Relaxed surfaces of ZnGeGa2N4 (Pmc21)

Miller indices refer to the conventional cell with roughly a = 6.4 Å, b = 5.5 Å, c = 10.4 Å. A slab's termination, or an adsorbate's site, needn't be the most stable one. Unless it was free, the lattice is the bulk crystal's, which may come from another functional.

A (100) slab (16 Ga, 8 Ge, 32 N and 8 Zn atoms), relaxed in r2SCAN with the first 32 atoms held:
64
Lattice="5.4716 0 0 0 10.3738 0 0 0 25.2325" pbc="T T F"
Zn 1.851 0.002 10.169
N 1.784 2.031 10.169
Ge 0.014 2.6 10.169
N 0.045 4.464 10.169
Zn 3.621 5.189 10.169
N 3.688 7.217 10.169
Ge 5.458 7.787 10.169
N 5.427 9.651 10.169
N 4.585 1.956 11.664
N 0.887 7.143 11.664
Ga 4.595 0.009 11.765
Ga 2.752 2.596 11.762
Ga 0.877 5.196 11.765
Ga 2.72 7.783 11.762
N 2.709 4.541 11.865
N 2.763 9.728 11.865
Ge 1.871 0.006 13.367
N 1.939 1.871 13.367
Zn 0.024 2.598 13.367
N 5.383 4.642 13.367
Ge 3.6 5.192 13.367
N 3.533 7.057 13.367
Zn 5.448 7.785 13.367
N 0.089 9.829 13.367
N 2.709 4.541 14.87
N 2.763 9.728 14.87
Ga 4.595 0.009 14.97
Ga 2.752 2.596 14.973
Ga 0.877 5.196 14.97
Ga 2.72 7.783 14.973
N 4.585 1.956 15.071
N 0.887 7.143 15.071
N 5.397 4.615 6.945
N 0.074 9.801 6.945
N 1.918 1.856 6.998
N 3.554 7.043 6.998
Zn 0.199 2.731 7.078
Zn 5.272 7.918 7.078
Ge 1.671 0.131 7.232
Ge 3.8 5.318 7.232
N 2.68 4.513 8.443
N 2.791 9.7 8.443
Ga 4.595 0.016 8.532
Ga 2.78 2.576 8.539
Ga 0.876 5.203 8.532
Ga 2.692 7.762 8.539
N 4.598 1.95 8.66
N 0.874 7.137 8.66
N 1.797 2.016 16.592
Ge 0.03 2.586 16.593
N 0.025 4.456 16.575
N 3.675 7.203 16.592
Ge 5.442 7.773 16.593
N 5.447 9.643 16.575
Zn 1.851 0.002 16.658
Zn 3.621 5.189 16.658
Ga 4.37 0.088 17.944
Ga 1.101 5.275 17.944
Ga 2.907 2.785 17.998
Ga 2.564 7.972 17.998
N 4.582 1.935 18.054
N 0.889 7.122 18.054
N 2.717 4.554 18.379
N 2.755 9.741 18.379

A (110) slab (24 Ga, 12 Ge, 48 N and 12 Zn atoms), relaxed in r2SCAN:
96
Lattice="8.4182 0 0 0 10.3738 0 0 0 26.3787" pbc="T T F"
N 1.063 0.131 6.925
Zn 1.178 8.438 7.049
N 3.09 8.421 7.333
Ga 2.792 10.308 7.536
N 4.711 3.187 7.654
Zn 4.89 5.067 7.814
N 6.632 5.847 8.007
N 6.603 0.641 8.063
Ga 6.334 2.463 8.145
Ge 8.31 0.064 8.31
Ga 6.578 7.653 8.306
N 8.213 8.515 8.464
N 1.845 3.254 8.764
Ge 3.556 2.628 8.946
N 3.619 0.759 9.008
Ga 1.86 5.068 8.98
N 3.538 5.92 9.042
Ge 3.534 7.787 8.969
N 5.239 8.437 9.361
Ga 5.366 10.37 9.372
N 7.265 3.313 9.596
Ge 7.199 5.172 9.62
N 0.485 0.639 10.021
Ga 0.586 2.566 10.021
N 0.49 5.858 9.989
Ga 0.576 7.802 10.103
Zn 2.356 0.006 10.45
N 2.408 8.341 10.379
N 4.123 3.229 10.673
Ga 4.238 5.166 10.761
N 6.072 5.727 11.042
Zn 5.995 2.591 11.101
N 5.932 0.546 11.177
Zn 5.966 7.769 11.174
Ga 7.779 0.001 11.464
N 7.858 8.422 11.548
N 1.151 3.157 11.823
Zn 1.192 5.176 11.826
Ga 2.999 2.596 12.109
N 3.053 0.648 12.236
N 3.086 5.834 12.184
Ga 2.983 7.781 12.151
Ge 4.775 10.371 12.528
N 4.728 8.505 12.594
Ga 6.639 5.177 12.82
N 6.704 3.23 12.892
N 0.03 0.726 13.147
Ge 0.01 2.591 13.171
N 8.388 5.913 13.231
Ge 8.408 7.778 13.207
N 1.714 8.416 13.487
Ga 1.779 10.364 13.559
N 3.69 3.318 13.785
Ge 3.643 5.184 13.851
N 5.365 5.835 14.142
N 5.332 0.647 14.195
Ga 5.435 2.594 14.228
Ga 5.419 7.783 14.27
N 7.268 8.344 14.556
Zn 7.226 10.363 14.552
N 0.56 3.235 14.831
Ga 0.639 5.188 14.915
Zn 2.452 2.583 15.204
N 2.486 5.732 15.201
N 2.347 0.54 15.337
Zn 2.424 7.778 15.277
Ga 4.18 10.353 15.618
N 4.295 8.416 15.705
Zn 6.062 5.192 15.929
N 6.01 3.154 16
Ga 7.842 2.615 16.276
N 7.928 0.671 16.39
N 7.933 5.826 16.358
Ga 7.832 7.753 16.357
N 1.153 8.5 16.783
Ge 1.219 10.359 16.759
N 3.179 3.25 17.017
Ga 3.053 5.183 17.007
N 4.88 0.733 17.337
Ge 4.884 2.6 17.41
N 4.799 5.946 17.371
Ge 4.862 7.815 17.432
Ga 6.558 10.255 17.399
N 6.574 8.441 17.614
N 0.205 3.328 17.915
Ga 1.84 2.466 18.073
Ge 0.109 5.251 18.069
Ga 2.084 7.65 18.234
N 1.815 5.828 18.316
N 1.787 0.66 18.372
Zn 3.529 10.254 18.565
N 3.707 8.374 18.725
Ga 5.626 5.121 18.843
N 5.328 3.234 19.045
Zn 7.24 3.251 19.33
N 7.355 5.318 19.453

A (010) slab (16 Ga, 8 Ge, 32 N and 8 Zn atoms), relaxed in r2SCAN with the first 29 atoms held:
64
Lattice="6.3974 0 0 0 10.3738 0 0 0 23.9859" pbc="T T F"
N 1.496 8.418 9.771
N 4.902 8.418 9.771
Ga 1.596 10.365 9.781
Ga 4.801 10.365 9.781
N 0 0.723 10.613
Ge 0 2.587 10.644
Zn 3.199 2.589 10.634
N 3.199 5.732 10.569
N 3.199 0.545 10.746
N 0 5.91 10.702
Ge 0 7.774 10.671
Zn 3.199 7.776 10.681
N 1.496 3.231 11.544
N 4.902 3.231 11.544
Ga 1.596 5.178 11.534
Ga 4.801 5.178 11.534
N 0 8.343 12.442
Zn 0 10.372 12.508
Ge 3.199 10.368 12.529
N 3.199 8.503 12.596
N 1.696 0.646 13.42
N 4.701 0.646 13.42
Ga 1.593 2.59 13.377
Ga 4.804 2.59 13.377
N 1.696 5.833 13.366
N 4.701 5.833 13.366
Ga 1.593 7.777 13.409
Ga 4.804 7.777 13.409
N 3.199 3.316 14.191
N 0 8.352 6.907
N 3.199 8.545 7.222
Zn 0 10.158 7.211
Ge 3.199 10.263 7.295
Ga 1.519 7.669 7.745
Ga 4.878 7.669 7.745
N 1.666 0.764 7.824
N 4.731 0.764 7.824
N 1.679 5.802 7.894
N 4.719 5.802 7.894
Ga 1.622 2.63 8.122
Ga 4.776 2.63 8.122
N 3.199 3.386 8.687
Zn 0 5.321 8.706
Ge 3.199 5.345 8.709
N 0 3.193 8.841
Zn 0 5.074 14.138
Ge 3.199 5.12 14.21
N 0 3.135 14.364
Ga 1.62 0.077 15.344
Ga 4.777 0.077 15.344
N 1.49 8.398 15.275
N 4.908 8.398 15.275
Ge 0 7.655 15.901
Zn 3.199 7.841 16.005
N 0 0.674 16.084
N 3.199 5.802 16.091
Ge 0 2.481 16.249
N 3.199 0.285 16.287
N 0 5.941 16.441
Zn 3.199 2.175 16.735
Ga 1.618 4.918 16.723
Ga 4.779 4.918 16.723
N 1.525 3.16 17.013
N 4.873 3.16 17.013

A (001) slab (16 Ga, 8 Ge, 32 N and 8 Zn atoms), relaxed in r2SCAN with the first 24 atoms held:
64
Lattice="5.4716 0 0 0 12.7948 0 0 0 24.3138" pbc="T T F"
Zn 1.851 0 11.432
Ga 4.595 1.596 11.425
Ge 1.871 3.199 11.429
Ga 4.595 4.801 11.425
Zn 1.851 6.397 11.432
Ga 4.595 7.994 11.425
Ge 1.871 9.596 11.429
Ga 4.595 11.199 11.425
N 0.089 3.199 11.979
N 0.089 9.596 11.979
N 2.763 1.696 12.08
N 2.763 4.701 12.08
N 2.763 8.094 12.08
N 2.763 11.098 12.08
N 5.427 0 12.157
N 5.427 6.397 12.157
Ge 5.458 0 14.021
Ga 2.72 1.593 14.025
Zn 5.448 3.199 14.023
Ga 2.72 4.804 14.025
Ge 5.458 6.397 14.021
Ga 2.72 7.991 14.025
Zn 5.448 9.596 14.023
Ga 2.72 11.202 14.025
N 3.694 0 7.555
Ge 5.407 6.397 8.39
Ga 2.779 1.381 8.717
Ga 2.779 11.414 8.717
Ge 5.172 0 8.76
Zn 0.009 3.201 9.138
Ga 2.756 4.819 9.125
Ga 2.756 7.975 9.125
Zn 0.009 9.594 9.138
N 1.75 6.397 9.244
N 1.514 0 9.286
N 1.954 3.136 9.412
N 4.598 4.913 9.421
N 4.598 7.881 9.421
N 1.954 9.659 9.412
N 4.532 1.575 9.539
N 4.532 11.22 9.539
N 3.683 6.397 14.48
N 3.689 0 14.564
N 0.879 1.485 14.64
N 0.884 4.887 14.591
N 0.884 7.908 14.591
N 0.879 11.309 14.64
N 3.548 3.19 14.657
N 3.548 9.605 14.657
Ga 1.023 1.958 16.537
Ga 1.023 10.837 16.537
Zn 3.265 0 16.612
Ge 3.614 3.216 16.602
Ge 3.614 9.579 16.602
Ga 0.86 4.829 16.656
Ga 0.86 7.966 16.656
Zn 3.576 6.397 17.009
N 2.732 1.709 17.15
N 5.352 3.239 17.111
N 2.699 4.715 17.059
N 0.003 6.397 17.141
N 2.699 8.079 17.059
N 5.352 9.556 17.111
N 2.732 11.086 17.15

A (001) slab (16 Ga, 8 Ge, 32 N and 8 Zn atoms), relaxed in r2SCAN with the first 24 atoms held:
64
Lattice="5.4716 0 0 0 12.7948 0 0 0 24.3138" pbc="T T F"
Zn 1.851 0 11.432
Ga 4.595 1.596 11.425
Ge 1.871 3.199 11.429
Ga 4.595 4.801 11.425
Zn 1.851 6.397 11.432
Ga 4.595 7.994 11.425
Ge 1.871 9.596 11.429
Ga 4.595 11.199 11.425
N 0.089 3.199 11.979
N 0.089 9.596 11.979
N 2.763 1.696 12.08
N 2.763 4.701 12.08
N 2.763 8.094 12.08
N 2.763 11.098 12.08
N 5.427 0 12.157
N 5.427 6.397 12.157
Ge 5.458 0 14.021
Ga 2.72 1.593 14.025
Zn 5.448 3.199 14.023
Ga 2.72 4.804 14.025
Ge 5.458 6.397 14.021
Ga 2.72 7.991 14.025
Zn 5.448 9.596 14.023
Ga 2.72 11.202 14.025
N 3.695 0 7.554
Ge 5.408 6.397 8.39
Ga 2.779 1.38 8.717
Ga 2.779 11.414 8.717
Ge 5.173 0 8.76
Zn 0.009 3.201 9.139
Ga 2.757 4.819 9.126
Ga 2.757 7.976 9.126
Zn 0.009 9.594 9.139
N 1.75 6.397 9.248
N 1.515 0 9.285
N 1.954 3.136 9.413
N 4.598 4.914 9.422
N 4.598 7.881 9.422
N 1.954 9.659 9.413
N 4.532 1.575 9.539
N 4.532 11.22 9.539
N 3.681 6.397 14.494
N 3.689 0 14.56
N 0.88 1.486 14.639
N 0.883 4.886 14.584
N 0.883 7.908 14.584
N 0.88 11.309 14.639
N 3.551 3.189 14.651
N 3.551 9.605 14.651
Ga 1.031 1.952 16.539
Ga 1.031 10.843 16.539
Zn 3.277 0 16.611
Ge 3.622 3.207 16.601
Ge 3.622 9.587 16.601
Ga 0.867 4.817 16.667
Ga 0.867 7.978 16.667
Zn 3.587 6.397 16.833
N 2.704 4.71 17.014
N 2.704 8.085 17.014
N 5.357 3.23 17.111
N 0.005 6.397 17.081
N 5.357 9.565 17.111
N 2.739 1.704 17.151
N 2.739 11.091 17.151
